Relaxed surfaces of Mg2HfO4 (C2/m)

Miller indices refer to the conventional cell with roughly a = 11.1 Å, b = 3.3 Å, c = 5.2 Å, beta = 106.6°. A slab's termination, or an adsorbate's site, needn't be the most stable one. Unless it was free, the lattice is the bulk crystal's, which may come from another functional.

A (100) slab (3 Hf, 6 Mg and 12 O atoms), relaxed in r2SCAN:
21
Lattice="3.3017 0 0 0 5.1334 0 0 0 28.9625" pbc="T T F"
O 0 0.815 7.543
Mg 1.651 5.046 7.812
O 1.651 3.262 8.569
Hf 0 2.075 9.151
O 1.651 0.863 9.773
Mg 1.651 4.314 10.775
O 0 3.233 10.887
O 1.651 4.455 12.778
Mg 0 3.373 12.916
O 0 1.693 13.909
Hf 1.651 0.486 14.481
O 0 4.412 15.053
Mg 0 2.732 16.046
O 1.651 1.65 16.185
O 0 2.873 18.075
Mg 1.651 1.791 18.188
O 1.651 0.109 19.189
Hf 0 4.031 19.812
O 1.651 2.843 20.393
Mg 1.651 1.059 21.151
O 0 0.157 21.419
